Relaxed crystal structures

BiRuS (P21/c), relaxed in r2SCAN:
{"group": "P2_1/c", "cell": {"a": 6.388, "b": 6.267, "c": 6.367, "beta": 111.98}, "sites": [["Ru", "4e", 0.1944, 0.02, 0.1947], ["Bi", "4e", 0.3511, 0.6317, 0.1311], ["S", "4e", 0.1429, 0.1352, 0.8258]]}

BiRuS (Pbca), relaxed in r2SCAN:
{"group": "Pbca", "cell": {"a": 11.857, "b": 6.262, "c": 6.29}, "sites": [["Ru", "8c", 0.0987, 0.0189, 0.1173], ["Bi", "8c", 0.1792, 0.6253, 1.0043], ["S", "8c", 0.0677, 0.1369, 0.7678]]}

BiRhS (P21/c), relaxed in r2SCAN:
{"group": "P2_1/c", "cell": {"a": 6.601, "b": 6.374, "c": 6.425, "beta": 110.98}, "sites": [["Rh", "4e", 0.2547, 0.5355, 0.5947], ["Bi", "4e", 0.3146, 0.1389, 0.7469], ["S", "4e", 0.1982, 0.6401, 0.9185]]}

BiRuS (Pc), relaxed in r2SCAN:
{"group": "Pc", "cell": {"a": 6.341, "b": 6.338, "c": 6.42, "beta": 113.48}, "sites": [["Ru", "2a", 0.235, 0.7887, 0.197], ["Ru", "2a", 0.7888, 0.7876, 0.7815], ["Bi", "2a", 0.3504, 0.3767, 0.1282], ["Bi", "2a", 0.8441, 0.6175, 0.1769], ["S", "2a", 0.1558, 0.891, 0.8259], ["S", "2a", 0.6488, 0.1153, 0.8732]]}

BiRuS (P213), relaxed in r2SCAN:
{"group": "P2_13", "cell": {"a": 6.147}, "sites": [["Ru", "4a", 0.9577, 0.9577, 0.9577], ["Bi", "4a", 0.6427, 0.6427, 0.6427], ["S", "4a", 0.3811, 0.3811, 0.3811]]}
